Relaxed structures from a DFT study of these cases:
- an O vacancy with added S near the interface of amorphous Al2O3 on amorphous InGa3Zn2O8
- an O vacancy near the interface of amorphous Al2O3 on amorphous InGa3Zn2O8

They can include metastable forms and reference structures, such as a clean host or a free molecule. Learned potentials proposed many of the starting structures, and made any amorphous part.

A periodic cell (Al52Ga30In10O157SZn20, charge +4), relaxed in r2SCAN:
270
Lattice="11 0 0 0 11 0 0 0 25.3497" pbc="T T T"
O 7.905 9.395 0.196
Ga 8.299 3.881 0.276
O 0.308 9.899 0.305
O 5.498 7.096 0.378
In 2.509 3.867 0.464
Zn 7.628 0.348 0.677
Zn 3.666 0.632 0.711
Ga 5.531 5.205 0.921
Ga 9.61 9.084 0.936
Ga 3.429 7.283 1.005
O 8.929 5.454 1.079
O 5.92 3.223 1.188
O 3.68 5.416 1.205
O 1.533 7.713 1.214
In 10.983 6.177 1.267
O 8.976 2.801 1.639
O 3.059 2.257 1.66
Zn 10.908 2.845 1.741
O 3.314 10.065 1.736
O 0.416 0.982 1.817
Zn 1.466 9.67 1.933
O 6.283 0.34 2.104
O 9.015 10.557 2.111
O 0.792 4.443 2.296
O 9.845 7.764 2.32
Ga 6.04 2.067 2.587
O 6.029 5.525 2.732
Zn 8.268 6.359 2.714
O 3.987 7.776 2.742
O 7.208 8.002 2.847
Ga 10.307 0.344 3.173
Zn 8.653 3.607 3.319
Ga 2.818 1.956 3.428
Ga 5.649 7.269 3.367
In 7.294 9.99 3.375
Ga 3.884 9.843 3.451
O 0.369 9.783 3.612
O 4.643 2.518 3.805
Zn 4.771 4.551 3.812
O 0.95 6.702 3.829
O 7.239 2.372 3.973
Ga 1.276 4.805 4.034
Ga 10.69 8.027 3.95
O 2.869 0.304 4.144
Zn 2.794 7.118 4.248
O 9.961 1.813 4.282
O 8.687 5.217 4.274
O 5.466 9.738 4.37
O 1.743 2.929 4.511
O 3.123 5.204 4.627
O 8.617 10.612 4.898
O 3.02 8.858 5.006
Zn 1.632 10.237 5.115
Ga 8.29 1.447 5.247
O 5.288 7.185 5.174
Ga 5.503 2.412 5.49
O 5.882 4.231 5.556
O 9.965 7.888 5.606
Zn 10.652 2.921 5.766
O 0.5 4.677 5.76
Ga 4.703 8.815 5.95
O 6.643 1.142 6.183
In 7.777 4.962 6.173
Zn 4.774 5.79 6.338
In 2.427 3.789 6.426
O 8.73 2.833 6.522
O 4.022 2.361 6.631
Zn 10.678 6.234 6.574
In 9.004 9.417 6.605
O 0.529 10.175 6.657
O 4.558 10.402 6.996
O 6.979 9.015 7.143
O 0.88 2.424 7.31
Ga 6.363 10.742 7.406
O 9.122 5.691 7.517
O 1.21 6.994 7.483
Zn 1.433 0.574 7.567
O 6.289 5.898 7.63
O 3.592 5.007 7.662
O 4.177 7.964 7.691
Ga 0.768 8.691 7.79
O 8.594 0.123 7.936
Ga 4.367 1.768 8.315
In 7.899 2.146 8.449
Zn 2.837 6.641 8.519
O 9.991 8.857 8.524
Ga 3.804 9.678 8.599
O 6.023 1.064 8.742
In 6.117 7.716 8.725
O 2.996 0.659 8.763
Ga 5.39 4.723 8.87
Ga 0.176 2.595 9.018
O 2.006 9.298 8.97
O 7.054 3.913 9.201
Zn 8.714 5.02 9.259
O 0.127 0.713 9.4
O 4.394 3.184 9.528
O 9.53 3.09 9.604
O 5.385 9.549 9.628
Ga 9.495 10.699 9.567
O 1.365 3.771 9.776
O 4.775 6.21 9.835
Ga 9.456 7.773 9.973
O 7.671 7.334 10.122
Zn 1.762 -0.001 10.198
O 10.072 6.103 10.308
O 8.153 0.789 10.447
Zn 6.218 0.083 10.542
Ga 2.932 3.207 10.576
O 2.162 6.725 10.571
O 9.686 9.353 10.983
In 0.703 5.216 11.182
O 2.849 9.889 11.259
O 2.506 1.681 11.518
Ga 4.02 6.092 11.495
In 9.102 2.261 11.613
Ga 2.216 8.273 11.586
Zn 7.342 6.58 11.842
O 3.007 4.52 11.914
O 5.37 0.628 12.188
O 10.578 0.602 12.197
O 8.328 4.715 12.246
O 10.87 3.184 12.273
O 5.662 5.84 12.382
Zn 3.622 0.061 12.519
Ga 10.465 9.803 12.602
Ga 1.087 1.465 12.714
O 3.561 7.518 12.671
O 0.713 8.356 12.767
O 0.404 5.495 13.281
O 8.014 1.81 13.397
Zn 3.352 3.226 13.406
O 5.215 3.177 13.402
O 7.979 7.574 13.511
O 1.956 0.017 13.606
Ga 6.158 1.481 13.608
Al 5.632 4.824 13.755
S 8.668 4.825 13.757
Al 0.147 3.807 13.943
O 1.618 2.709 14.018
Al 0.735 7.056 14.015
Ga 6.923 8.84 14.275
O 9.727 10.233 14.276
Al 3.815 7.533 14.409
O 6.596 10.578 14.434
O 7.229 4.707 14.533
Ga 9.125 1.025 14.65
O 4.364 5.681 14.852
O 2.186 6.774 14.959
Al 8.843 6.811 15.005
O 10.438 7.567 15.048
O 5.609 7.728 15.028
O 3.422 9.203 15.105
O 10.318 2.452 15.159
Al 2.131 10.476 15.264
O 5.62 1.658 15.463
O 3.271 3.563 15.661
O 0.76 4.32 15.725
Al 10.066 9.197 15.705
Al 2.505 5.22 15.782
Al 1.74 2.612 15.89
O 8.335 8.484 15.924
O 2.365 1.001 16.12
O 0.687 9.794 16.107
Al 6.472 0.266 16.184
O 8.308 0.466 16.214
O 9.042 5.408 16.237
Al 5.329 6.25 16.302
Al 4.794 2.944 16.406
Al 9.927 3.796 16.419
O 5.712 4.462 16.716
Al 4.173 9.139 16.74
O 8.258 3.095 16.819
O 5.831 9.713 16.813
Al 7.482 4.696 17.054
Al 7.017 8.425 17.094
O 6.859 6.626 17.152
O 4.203 7.401 17.165
O 2.618 5.352 17.549
O 2.986 10.1 17.536
Al 8.2 1.553 17.642
O 4.253 2.112 17.833
O 1.572 2.669 17.761
Al 1.193 9.625 17.865
Al 2.815 0.944 17.993
O 6.578 0.999 17.953
O 10.373 3.537 18.17
O 1.529 7.935 18.236
Al 2.941 6.929 18.335
O 10.386 9.181 18.341
Al 1.36 4.394 18.449
O 1.085 0.297 18.589
O 9.536 0.975 18.619
O 0.233 5.738 18.58
Al 0.09 1.901 18.655
O 7.827 4.873 18.8
O 7.207 8.523 18.773
Al 10.888 7.468 19.047
Al 9.628 5.072 19.119
Al 7.465 6.729 19.066
Al 5.271 1.531 19.223
O 9.191 6.864 19.215
Al 9.597 10.347 19.459
O 3.551 0.732 19.696
O 4.813 9.122 19.742
O 3.568 6.709 19.936
Al 6.487 9.726 19.925
O 6.097 6.314 20.105
O 6.142 2.888 20.162
O 1.995 4.272 20.152
O 0.643 1.941 20.316
O 8.153 10.237 20.37
Al 1.145 0.169 20.519
O 5.979 0.426 20.47
O 2.086 9.641 20.503
Al 6.12 4.606 20.677
Al 3.784 10.2 20.732
O 9.966 4.652 20.771
O 0.341 7.402 20.762
Al 5.059 7.636 20.922
O 10.581 10.423 20.871
Al 3.031 5.463 21.007
Al 1.454 3.032 21.352
Al 6.779 1.699 21.525
O 4.449 4.515 21.467
O 6.516 8.712 21.484
Al 1.803 8.15 21.62
Al 0.201 5.791 21.7
O 3.657 8.424 21.932
O 8.42 2.385 21.952
O 7.294 4.883 22.036
Al 7.862 9.687 22.042
O 1.956 6.277 22.112
Al 8.956 4.218 22.177
O 1.221 0.389 22.294
O 2.818 2.418 22.305
O 4.089 10.953 22.441
O 0.61 4.021 22.488
Al 4.26 3.3 22.723
Al 10.795 10.243 22.674
O 7.192 0.176 22.827
O 5.764 2.415 22.838
O 5.21 6.673 22.789
O 9.296 9.083 22.824
O 9.851 5.965 22.864
Al 2.668 0.793 23.093
O 0.944 8.857 23.089
Al 6.642 5.856 23.385
Al 4.3 8.006 23.524
Al 5.517 10.877 23.525
Al 8.794 1.708 23.566
Al 9.357 7.465 23.604
O 10.137 0.576 23.918
O 9.368 3.584 23.946
O 7.651 7.173 23.999
Al 0.126 3.964 24.145
O 5.515 9.2 24.11
O 4.16 3.53 24.453
O 2.971 7.962 24.643
O 2.218 0.525 24.733
O 6.663 4.634 24.733
Al 5.805 2.612 24.766
Al 1.152 8.383 24.823
O 5.189 0.905 24.904
O 7.617 1.974 24.88
O 0.985 5.192 25.025
O 10.375 7.691 25.023
O 0.638 2.605 25.145
Al 6.68 8.243 25.069
Al 0.53 0.753 25.301

A periodic cell (Al52Ga30In10O157SZn20, charge +4), relaxed in r2SCAN:
270
Lattice="11 0 0 0 11 0 0 0 25.3497" pbc="T T T"
O 7.904 9.383 0.197
Ga 8.308 3.858 0.272
O 0.301 9.87 0.284
O 5.499 7.078 0.383
In 2.504 3.856 0.47
Zn 7.628 0.336 0.691
Zn 3.647 0.627 0.712
Ga 5.531 5.191 0.935
Ga 9.608 9.065 0.925
Ga 3.426 7.268 1.004
O 8.924 5.434 1.088
O 5.913 3.213 1.204
O 3.678 5.402 1.213
O 1.528 7.69 1.209
In 10.978 6.154 1.26
O 8.989 2.788 1.643
O 3.046 2.246 1.67
Zn 10.921 2.82 1.733
O 3.3 10.052 1.727
O 0.408 0.951 1.804
Zn 1.452 9.653 1.918
O 6.287 0.339 2.121
O 9.015 10.541 2.107
O 0.793 4.426 2.297
O 9.844 7.75 2.313
Ga 6.051 2.065 2.604
O 6.031 5.524 2.744
Zn 8.263 6.353 2.713
O 3.984 7.766 2.74
O 7.208 7.996 2.847
Ga 10.299 0.333 3.174
Zn 8.672 3.619 3.31
Ga 2.826 1.956 3.442
Ga 5.648 7.272 3.373
Ga 3.874 9.836 3.438
In 7.296 9.982 3.378
O 0.367 9.771 3.608
O 4.649 2.521 3.819
Zn 4.772 4.553 3.819
O 0.946 6.689 3.832
Ga 10.688 8.016 3.941
O 7.257 2.394 3.974
Ga 1.275 4.795 4.036
O 2.874 0.3 4.145
Zn 2.79 7.11 4.241
O 9.976 1.81 4.291
O 8.701 5.221 4.282
O 5.458 9.719 4.351
O 1.749 2.925 4.527
O 3.123 5.2 4.634
O 8.629 10.621 4.882
O 3.007 8.852 4.997
Zn 1.627 10.239 5.108
Ga 8.297 1.458 5.246
O 5.287 7.186 5.183
Ga 5.504 2.425 5.505
O 5.894 4.242 5.566
O 9.963 7.885 5.6
Zn 10.667 2.912 5.778
O 0.5 4.678 5.766
Ga 4.688 8.823 5.935
O 6.644 1.141 6.157
In 7.795 4.958 6.178
Zn 4.784 5.789 6.347
In 2.434 3.806 6.439
O 8.732 2.84 6.537
Zn 10.68 6.241 6.566
In 9.015 9.429 6.589
O 4.033 2.386 6.652
O 0.533 10.173 6.656
O 4.562 10.405 6.975
O 6.984 9.041 7.11
O 0.9 2.441 7.326
Ga 6.357 10.763 7.39
O 9.131 5.699 7.538
O 1.195 6.984 7.522
Zn 1.428 0.576 7.58
O 3.602 5.023 7.675
O 6.296 5.903 7.655
O 4.155 7.982 7.684
Ga 0.788 8.695 7.796
O 8.612 0.139 7.905
Ga 4.367 1.804 8.344
In 7.923 2.155 8.478
O 10.004 8.863 8.516
Zn 2.84 6.646 8.553
Ga 3.796 9.715 8.591
O 3.019 0.65 8.743
O 6.034 1.089 8.732
In 6.091 7.761 8.66
Ga 5.385 4.748 8.9
Ga 0.222 2.61 9.045
O 2.006 9.316 8.984
O 7.055 3.921 9.24
Zn 8.696 5.011 9.26
O 0.143 0.723 9.381
Ga 9.52 10.697 9.52
O 9.567 3.104 9.635
O 4.401 3.209 9.562
O 5.375 9.585 9.62
O 1.423 3.788 9.801
O 4.742 6.244 9.854
Ga 9.46 7.816 9.978
O 7.64 7.574 10.066
Zn 1.796 0.033 10.227
O 8.181 0.784 10.419
Zn 6.206 0.125 10.547
O 9.902 6.111 10.451
O 2.076 6.739 10.558
Ga 2.977 3.223 10.678
O 9.727 9.403 10.974
In 0.661 5.247 11.109
O 2.856 9.878 11.295
O 2.506 1.626 11.426
In 9.226 2.147 11.624
Ga 4.094 6.096 11.561
Ga 2.191 8.266 11.594
Zn 7.141 7.181 11.802
O 3.134 4.534 11.991
O 5.386 0.689 12.21
O 10.718 0.663 12.188
O 10.877 3.32 12.246
O 5.81 5.947 12.321
Zn 3.662 0.036 12.556
Ga 10.479 9.874 12.602
O 3.533 7.501 12.673
Ga 1.244 1.497 12.768
O 0.691 8.429 12.781
O 8.165 4.461 12.881
O 0.414 5.615 13.232
O 8.087 1.782 13.369
O 5.548 3.346 13.431
O 7.9 7.848 13.43
Al 6.403 4.84 13.489
Ga 6.205 1.528 13.647
O 2.003 0.06 13.66
Zn 3.66 3.677 13.701
S 9.255 5.04 13.798
Al 0.314 3.848 13.912
O 1.792 2.818 13.954
Al 0.6 7.188 14.065
Ga 6.827 9.024 14.327
O 9.717 10.303 14.251
Al 3.674 7.578 14.434
O 6.607 10.761 14.506
Ga 9.156 1.077 14.686
O 6.951 5.694 14.942
O 4.107 5.842 14.926
O 1.998 6.932 15.041
Al 8.506 6.923 14.985
O 10.2 7.628 14.985
O 5.486 7.949 15.028
O 10.457 2.435 15.105
O 3.359 9.273 15.057
Al 2.083 10.514 15.325
O 5.557 1.741 15.485
O 3.273 3.62 15.725
O 0.793 4.375 15.664
Al 9.963 9.254 15.686
Al 2.529 5.367 15.813
Al 1.732 2.676 15.892
O 8.181 8.612 15.904
O 9.138 5.407 16.019
Al 5.441 6.273 16.062
O 0.619 9.78 16.107
O 2.295 1.047 16.186
Al 6.527 0.453 16.277
O 8.384 0.561 16.267
Al 9.921 3.763 16.306
O 8.155 3.158 16.384
Al 4.782 3.001 16.489
Al 4.222 9.171 16.626
O 5.631 4.516 16.764
Al 7.412 4.741 16.807
O 5.822 9.893 16.894
O 6.859 6.725 17.169
O 4.294 7.479 17.159
Al 6.925 8.521 17.157
O 2.962 10.044 17.472
Al 8.364 1.816 17.64
O 2.69 5.424 17.588
O 1.395 2.807 17.751
O 6.676 1.304 17.944
O 4.195 2.096 17.875
Al 1.159 9.552 17.859
Al 2.848 0.828 18.009
O 9.913 3.216 18.058
O 1.528 7.844 18.214
Al 3.07 7.008 18.338
O 10.386 9.092 18.357
Al 1.544 4.437 18.489
O 0.155 5.493 18.459
O 1.107 0.27 18.567
O 9.531 0.854 18.629
Al 0.047 1.847 18.636
O 7.81 4.825 18.569
O 7.256 8.548 18.817
Al 7.455 6.684 18.96
Al 10.882 7.333 18.971
Al 9.546 4.925 19.054
O 9.193 6.752 19.143
Al 5.316 1.572 19.215
Al 9.573 10.266 19.464
O 3.56 0.659 19.71
O 4.843 9.097 19.774
O 3.603 6.709 19.974
Al 6.51 9.714 19.979
O 6.15 6.295 20.107
O 6.118 2.918 20.209
O 2.038 4.279 20.197
O 0.651 1.922 20.289
O 6.03 0.443 20.428
O 8.171 10.209 20.448
Al 1.15 0.132 20.486
O 2.075 9.579 20.468
Al 6.085 4.617 20.728
O 9.916 4.58 20.727
O 0.368 7.28 20.678
Al 3.769 10.135 20.749
Al 5.094 7.618 20.942
O 10.6 10.367 20.856
Al 3.046 5.484 21.062
Al 1.457 2.998 21.344
Al 6.776 1.703 21.523
O 4.442 4.521 21.529
O 6.506 8.714 21.546
Al 1.786 8.103 21.593
Al 0.187 5.731 21.666
O 3.647 8.419 21.936
O 8.41 2.367 21.957
O 7.28 4.862 22.066
O 1.936 6.263 22.147
Al 7.866 9.667 22.097
Al 8.942 4.189 22.174
O 1.24 0.35 22.265
O 2.814 2.397 22.313
O 4.106 10.935 22.441
O 0.586 3.989 22.462
Al 4.254 3.272 22.745
Al 10.803 10.213 22.652
O 9.836 5.936 22.822
O 5.214 6.674 22.792
O 9.308 9.054 22.847
O 7.206 0.172 22.866
O 5.757 2.384 22.857
Al 2.673 0.763 23.082
O 0.934 8.812 23.063
Al 6.636 5.843 23.407
Al 4.297 8.011 23.525
Al 5.521 10.872 23.543
Al 8.764 1.656 23.558
Al 9.361 7.427 23.596
O 10.139 0.555 23.896
O 9.362 3.567 23.947
O 7.655 7.154 24.013
Al 0.123 3.929 24.132
O 5.51 9.194 24.133
O 4.154 3.507 24.471
O 2.97 7.946 24.643
O 2.213 0.496 24.72
O 6.656 4.616 24.748
Al 5.802 2.598 24.785
Al 1.147 8.35 24.806
O 5.186 0.891 24.926
O 7.616 1.962 24.895
O 0.975 5.161 25.015
O 10.378 7.651 25.016
O 0.64 2.577 25.135
Al 6.678 8.228 25.078
Al 0.523 0.728 25.284

A periodic cell (Al52Ga30In10O157SZn20, charge +3, net moment 1 μB), relaxed in r2SCAN:
270
Lattice="11 0 0 0 11 0 0 0 25.3497" pbc="T T T"
Ga 8.328 3.865 0.244
O 7.918 9.387 0.202
O 0.322 9.897 0.299
In 2.535 3.874 0.422
O 5.527 7.109 0.41
Zn 7.639 0.349 0.683
Zn 3.664 0.638 0.708
Ga 5.556 5.219 0.917
Ga 9.625 9.081 0.927
Ga 3.442 7.285 1.017
O 8.926 5.449 1.068
O 5.916 3.238 1.187
O 3.698 5.418 1.194
In 10.982 6.171 1.244
O 1.541 7.708 1.218
O 3.058 2.272 1.648
O 9.002 2.801 1.631
Zn 10.937 2.853 1.719
O 3.324 10.07 1.738
O 0.424 0.983 1.806
Zn 1.476 9.669 1.927
O 6.296 0.347 2.109
O 9.026 10.557 2.107
O 0.78 4.463 2.3
O 9.857 7.76 2.311
Ga 6.053 2.078 2.579
O 6.039 5.533 2.739
Zn 8.274 6.349 2.706
O 3.994 7.78 2.756
O 7.233 7.996 2.895
Ga 10.316 0.352 3.164
Zn 8.68 3.599 3.308
Ga 2.826 1.968 3.418
Ga 5.659 7.275 3.384
In 7.305 9.993 3.376
Ga 3.889 9.846 3.455
O 0.378 9.788 3.605
O 4.652 2.524 3.795
Zn 4.774 4.558 3.806
O 0.97 6.719 3.863
Ga 10.698 8.031 3.939
O 7.252 2.378 3.97
Ga 1.281 4.817 4.031
O 2.874 0.315 4.137
O 9.964 1.813 4.286
O 8.706 5.208 4.268
Zn 2.815 7.126 4.284
O 5.476 9.735 4.365
O 1.746 2.937 4.499
O 3.128 5.204 4.62
O 8.628 10.614 4.895
O 3.037 8.876 5.023
Zn 1.639 10.247 5.112
O 5.28 7.184 5.192
Ga 8.292 1.446 5.253
Ga 5.518 2.415 5.478
O 5.899 4.236 5.55
O 9.948 7.878 5.583
Zn 10.669 2.91 5.763
O 0.5 4.676 5.757
Ga 4.73 8.834 5.965
O 6.643 1.133 6.17
In 7.798 4.954 6.161
In 2.433 3.799 6.424
Zn 4.796 5.777 6.36
O 8.73 2.832 6.534
O 4.034 2.377 6.611
Zn 10.691 6.247 6.551
In 8.997 9.402 6.593
O 0.519 10.17 6.641
O 4.582 10.421 7.007
O 6.963 9.007 7.117
O 0.908 2.411 7.287
Ga 6.392 10.752 7.435
O 9.137 5.699 7.508
O 1.211 7.005 7.482
Zn 1.44 0.548 7.582
O 3.58 5.027 7.656
O 6.31 5.875 7.656
O 4.185 7.986 7.71
Ga 0.773 8.701 7.793
O 8.566 0.105 7.921
Ga 4.379 1.786 8.293
In 7.922 2.158 8.482
Zn 2.845 6.652 8.519
O 9.988 8.842 8.51
Ga 3.812 9.712 8.613
O 6.039 1.103 8.743
In 6.112 7.733 8.72
O 3.017 0.678 8.761
Ga 5.441 4.735 8.934
Ga 0.225 2.588 9.005
O 2.006 9.344 8.955
Zn 8.775 5.001 9.238
O 7.104 3.932 9.313
O 0.136 0.7 9.355
O 4.423 3.198 9.512
Ga 9.501 10.693 9.543
O 9.579 3.08 9.575
O 5.41 9.601 9.622
O 1.423 3.77 9.744
O 4.796 6.229 9.854
Ga 9.458 7.783 9.987
O 7.66 7.425 10.12
Zn 1.781 0.037 10.231
O 10.066 6.099 10.347
O 8.161 0.789 10.423
O 2.174 6.756 10.544
Zn 6.182 0.153 10.585
Ga 2.975 3.181 10.591
O 9.714 9.373 10.963
In 0.774 5.214 11.152
O 2.867 9.885 11.272
O 2.469 1.647 11.456
Ga 4.004 6.114 11.512
In 9.162 2.197 11.619
Ga 2.184 8.286 11.616
O 3.077 4.497 11.899
Zn 7.213 6.861 11.878
O 10.626 0.635 12.136
O 5.302 0.774 12.204
O 10.925 3.226 12.253
S 8.375 4.688 12.348
O 5.633 5.936 12.407
Zn 3.587 0.074 12.569
Ga 10.476 9.852 12.589
Ga 1.101 1.554 12.726
O 3.488 7.508 12.695
O 0.683 8.395 12.79
O 0.668 5.542 13.214
O 7.998 1.794 13.38
Zn 3.446 3.405 13.544
O 5.357 3.365 13.548
O 7.967 7.633 13.493
O 1.888 0.063 13.613
Ga 6.14 1.549 13.66
O 9.224 4.957 13.67
Al 0.165 3.934 13.918
Al 5.691 5.048 13.881
O 1.654 2.787 14.008
Al 0.668 7.081 14.045
O 9.692 10.266 14.228
Al 3.727 7.604 14.437
Ga 6.961 8.894 14.38
O 6.549 10.646 14.45
Ga 9.082 1.055 14.669
Al 8.618 6.414 14.837
O 4.245 5.775 14.869
O 10.202 7.428 14.932
O 6.917 5.613 15.012
O 5.499 7.897 15.015
O 10.24 2.553 15.079
O 2.093 6.907 15.056
O 3.349 9.3 15.051
Al 2.016 10.501 15.279
O 5.542 1.701 15.5
Al 9.952 9.087 15.571
O 3.254 3.609 15.691
O 0.754 4.382 15.693
Al 2.524 5.317 15.789
Al 1.697 2.697 15.893
O 8.222 8.703 15.944
O 2.203 1.036 16.146
O 0.576 9.697 16.074
Al 6.444 0.329 16.205
O 8.271 0.552 16.227
Al 5.461 6.339 16.183
O 9.034 5.383 16.315
Al 9.802 3.779 16.403
Al 4.766 3.011 16.473
Al 4.165 9.176 16.649
O 8.078 3.122 16.725
O 5.597 4.532 16.868
O 5.79 9.797 16.877
Al 7.392 4.761 17.025
O 4.214 7.46 17.114
Al 7.019 8.558 17.192
O 6.826 6.772 17.297
O 2.923 10.084 17.477
O 2.666 5.401 17.563
Al 8.179 1.631 17.666
O 4.176 2.098 17.846
O 1.463 2.767 17.767
Al 1.118 9.583 17.846
Al 2.772 0.893 17.979
O 6.556 1.053 17.986
O 10.101 3.419 18.152
O 1.52 7.896 18.232
Al 3.009 6.988 18.314
O 10.397 9.139 18.447
Al 1.498 4.438 18.484
O 1.056 0.297 18.57
O 9.493 0.933 18.63
O 0.227 5.62 18.601
Al 0.025 1.918 18.656
O 7.706 4.871 18.859
O 7.328 8.657 18.859
Al 10.898 7.401 19.039
Al 9.581 4.995 19.094
Al 7.472 6.802 19.057
Al 5.236 1.535 19.221
O 9.203 6.8 19.172
Al 9.569 10.327 19.494
O 3.521 0.7 19.7
O 4.854 9.152 19.778
O 3.597 6.752 19.938
Al 6.512 9.793 20
O 6.134 2.902 20.136
O 2.084 4.27 20.174
O 6.146 6.42 20.154
O 0.651 1.953 20.301
Al 1.154 0.17 20.492
O 5.958 0.469 20.513
Al 6.241 4.657 20.532
O 2.082 9.622 20.5
O 8.161 10.342 20.486
O 9.961 4.623 20.764
O 0.349 7.36 20.757
Al 3.773 10.185 20.752
Al 5.083 7.678 20.944
O 10.594 10.433 20.885
Al 3.103 5.487 21.011
Al 1.493 3.024 21.337
O 4.538 4.55 21.433
Al 6.776 1.771 21.475
Al 1.808 8.13 21.605
O 6.517 8.781 21.561
Al 0.223 5.758 21.681
O 8.42 2.375 21.941
O 3.662 8.445 21.944
O 7.32 4.881 22.002
O 1.988 6.27 22.106
Al 7.892 9.707 22.111
Al 8.968 4.191 22.176
O 1.255 0.401 22.277
O 2.868 2.429 22.286
O 0.638 4.008 22.472
O 4.111 10.954 22.457
Al 4.312 3.331 22.676
Al 10.83 10.244 22.665
O 5.788 2.404 22.838
O 5.219 6.699 22.817
O 9.333 9.069 22.84
O 7.27 0.194 22.939
O 9.89 5.95 22.865
Al 2.695 0.813 23.086
O 0.969 8.852 23.085
Al 6.654 5.846 23.347
Al 8.71 1.591 23.527
Al 4.309 8.037 23.533
Al 5.541 10.9 23.539
Al 9.381 7.444 23.595
O 10.14 0.562 23.907
O 9.373 3.587 23.935
O 7.668 7.163 23.984
Al 0.127 3.957 24.122
O 5.524 9.222 24.14
O 4.179 3.552 24.416
O 2.225 0.533 24.723
O 6.67 4.633 24.715
O 2.989 7.972 24.659
Al 5.812 2.635 24.761
Al 1.168 8.381 24.819
O 5.192 0.929 24.914
O 7.624 1.988 24.896
O 0.993 5.181 25.012
O 10.392 7.683 25.021
O 0.65 2.604 25.131
Al 6.697 8.235 25.056
Al 0.532 0.756 25.283
